Relaxed point defects in Ga4SnO8 (C2/m)

Each is one defect in a periodic cell, named by the atoms that it adds and removes. Nearby atoms may have rearranged, and its site needn't be the most stable one. Unless it was free, the lattice is the bulk crystal's, which may come from another functional.

Sn in place of one Ga atom (Ga19O40Sn6, charge -1), loosely relaxed in r2SCAN:
65
Lattice="-5.3541 0 7.9573 -6.0663 7.7319 -0.0532 -6.0663 -7.7319 -0.0532" pbc="T T T"
Sn -6.155 -4.624 -0.043
Sn -0.197 -0.002 0.014
Sn -6.154 4.627 -0.043
O -7.395 -6.153 0.637
O -7.25 -3.002 0.6
O -7.248 3.003 0.6
O -7.396 6.152 0.638
O -6.934 0 0.715
Sn -9.052 -0.004 0.807
O -11.369 0 1.709
O -5.289 -4.639 1.787
O -4.993 -1.593 1.754
O -4.994 1.593 1.754
O -5.287 4.64 1.787
Ga -8.139 -6.145 2.342
Ga -8.055 -2.957 2.28
O -9.135 -1.498 2.341
O -9.136 1.498 2.334
Ga -8.055 2.956 2.279
Ga -8.14 6.144 2.343
O -8.995 -4.536 2.517
O -8.995 4.535 2.518
O -2.962 0 2.625
Ga -4.844 -3.118 2.905
Ga -10.98 -1.567 2.871
Ga -4.924 0 2.87
Ga -10.979 1.567 2.869
Ga -4.844 3.118 2.906
O -6.747 -3.065 3.61
O -12.859 -1.559 3.611
O -12.858 1.559 3.61
O -6.747 3.065 3.61
O -6.636 0 3.676
O -10.74 -3.093 4.244
O -10.774 -0.001 4.201
O -10.739 3.09 4.242
O -4.618 -1.612 4.31
O -4.619 1.611 4.31
Ga -6.551 -1.504 4.924
Ga -6.552 1.503 4.924
Ga -12.622 -3.094 4.987
Ga -12.626 -0.001 5.002
Ga -12.622 3.092 4.986
O -8.47 -1.578 5.295
O -8.472 1.576 5.292
O -14.533 0 5.407
Ga -9.377 -0.001 5.44
O -8.448 -4.669 5.452
O -8.448 4.668 5.451
Ga -9.456 -6.191 5.63
Ga -9.405 -3.116 5.565
Ga -9.406 3.115 5.565
Ga -9.455 6.19 5.63
O -12.339 -4.656 6.072
O -12.233 -1.543 6.106
O -12.232 1.541 6.105
O -12.333 4.654 6.07
O -6.333 -0.001 6.16
O -10.177 -3.16 7.243
O -10.057 -0.002 7.173
O -10.178 3.158 7.243
O -10.332 -6.198 7.273
O -10.328 6.197 7.275
Sn -11.248 -1.547 7.902
Sn -11.247 1.545 7.902

Ga in place of one Sn atom (Ga49O96Sn11, charge -1), loosely relaxed in r2SCAN:
156
Lattice="-12.1327 0 -0.1065 5.3541 -9.2783 -7.9573 -5.3541 -9.2783 7.9573" pbc="T T T"
O -1.923 -9.278 -7.359
O -5.949 -9.277 -6.277
O 0.141 -10.826 -6.178
O 0.141 -7.73 -6.178
Ga 3.375 -10.806 -5.678
Ga -2.716 -9.278 -5.684
Ga 3.375 -7.75 -5.678
O -3.674 -10.825 -5.494
O -3.674 -7.731 -5.494
O 2.385 -9.278 -5.43
Ga -5.604 -10.795 -5.171
Ga -5.604 -7.76 -5.17
Ga 0.491 -12.372 -5.066
Ga 0.487 -9.278 -5.065
Ga 0.491 -6.184 -5.066
O -7.488 -10.826 -4.388
O -7.488 -7.73 -4.388
O -1.407 -12.372 -4.333
O -1.409 -9.278 -4.332
O -1.407 -6.183 -4.332
O 0.701 -13.915 -3.678
O -5.376 -12.367 -3.735
O 0.691 -10.827 -3.676
O -5.377 -9.278 -3.739
O 0.691 -7.73 -3.676
O -5.376 -6.189 -3.735
O 0.701 -4.641 -3.678
Ga -7.265 -12.365 -3.008
Ga -7.269 -9.278 -3.014
Ga -7.265 -6.191 -3.008
Ga -1.194 -13.924 -2.943
Ga -1.195 -10.827 -2.941
Ga -1.195 -7.729 -2.941
Ga -1.194 -4.632 -2.943
O -9.173 -15.48 -2.614
O -3.107 -13.913 -2.57
O -9.173 -12.381 -2.616
O -3.104 -10.823 -2.566
O -9.175 -9.278 -2.61
O -3.104 -7.733 -2.566
O -9.173 -6.175 -2.616
O -3.107 -4.643 -2.57
O -9.173 -3.076 -2.614
Ga -4.065 -15.464 -2.385
Ga -10.136 -13.934 -2.425
Ga -4.076 -12.368 -2.392
Ga -10.135 -10.83 -2.438
Ga -4.077 -9.278 -2.396
Ga -10.135 -7.726 -2.438
Ga -4.076 -6.188 -2.392
Ga -10.136 -4.622 -2.425
Ga -4.065 -3.092 -2.385
O -6.928 -13.914 -1.884
O -6.932 -10.822 -1.884
O -6.932 -7.735 -1.884
O -6.928 -4.643 -1.884
O -0.863 -15.46 -1.833
O -0.864 -12.375 -1.831
O -0.863 -9.278 -1.83
O -0.864 -6.181 -1.83
O -0.863 -3.097 -1.833
O -10.927 -13.941 -0.755
O -10.923 -10.831 -0.761
O -10.923 -7.725 -0.761
O -10.928 -4.615 -0.755
O -10.937 -17.064 -0.735
O -4.853 -15.46 -0.706
O -4.852 -12.368 -0.708
O -4.852 -9.278 -0.711
O -4.852 -6.188 -0.708
O -4.852 -3.096 -0.706
O -10.937 -1.491 -0.735
Sn -6.066 -17.008 -0.053
Sn -6.066 -13.913 -0.053
Sn -6.067 -10.823 -0.053
Sn -6.066 -7.734 -0.053
Sn -6.066 -4.642 -0.053
Sn -6.066 -1.548 -0.053
Ga -12.131 0 -0.106
Sn 0 -15.536 0.001
Sn 0 -12.391 0
Sn 0 -9.278 0
Sn 0 -6.165 0
Sn 0 -3.019 0
O -1.194 -17.065 0.629
O -7.28 -15.46 0.6
O -1.205 -13.941 0.649
O -7.281 -12.368 0.602
O -7.28 -9.278 0.605
O -7.281 -6.188 0.602
O -1.204 -4.615 0.649
O -7.28 -3.096 0.6
O -1.194 -1.49 0.629
O -1.21 -10.831 0.655
O -1.21 -7.725 0.655
O -11.269 -15.459 1.727
O -11.269 -12.375 1.724
O -11.27 -9.278 1.724
O -11.269 -6.181 1.724
O -11.269 -3.097 1.727
O -5.204 -13.913 1.778
O -5.201 -10.821 1.778
O -5.201 -7.734 1.778
O -5.205 -4.642 1.778
Ga -8.067 -15.464 2.279
Ga -1.997 -13.934 2.319
Ga -8.056 -12.368 2.286
Ga -1.998 -10.83 2.332
Ga -8.055 -9.278 2.291
Ga -1.998 -7.726 2.332
Ga -8.056 -6.188 2.286
Ga -1.997 -4.622 2.319
Ga -8.068 -3.092 2.279
O -2.959 -15.48 2.508
O -9.025 -13.913 2.464
O -2.959 -12.381 2.509
O -9.029 -10.823 2.46
O -2.957 -9.278 2.504
O -9.029 -7.733 2.46
O -2.959 -6.175 2.509
O -9.025 -4.643 2.464
O -2.959 -3.076 2.508
Ga -10.939 -13.923 2.837
Ga -10.938 -10.827 2.835
Ga -10.938 -7.729 2.835
Ga -10.938 -4.632 2.837
Ga -4.868 -12.365 2.902
Ga -4.864 -9.278 2.908
Ga -4.868 -6.191 2.902
O -12.834 -13.915 3.572
O -6.757 -12.367 3.629
O -12.824 -10.826 3.57
O -6.755 -9.278 3.633
O -12.824 -7.729 3.57
O -6.757 -6.189 3.629
O -12.834 -4.641 3.572
O -10.725 -12.372 4.226
O -10.724 -9.278 4.226
O -10.725 -6.184 4.227
O -4.645 -10.827 4.282
O -4.645 -7.729 4.282
Ga -12.624 -12.372 4.959
Ga -12.621 -9.278 4.959
Ga -12.624 -6.185 4.96
Ga -6.528 -10.795 5.065
Ga -6.529 -7.761 5.064
O -14.518 -9.278 5.324
O -8.458 -10.824 5.389
O -8.458 -7.732 5.389
Ga -15.507 -10.806 5.572
Ga -9.418 -9.278 5.578
Ga -15.508 -7.75 5.572
O -12.274 -10.826 6.072
O -12.274 -7.73 6.072
O -6.179 -9.278 6.171
O -10.21 -9.278 7.253
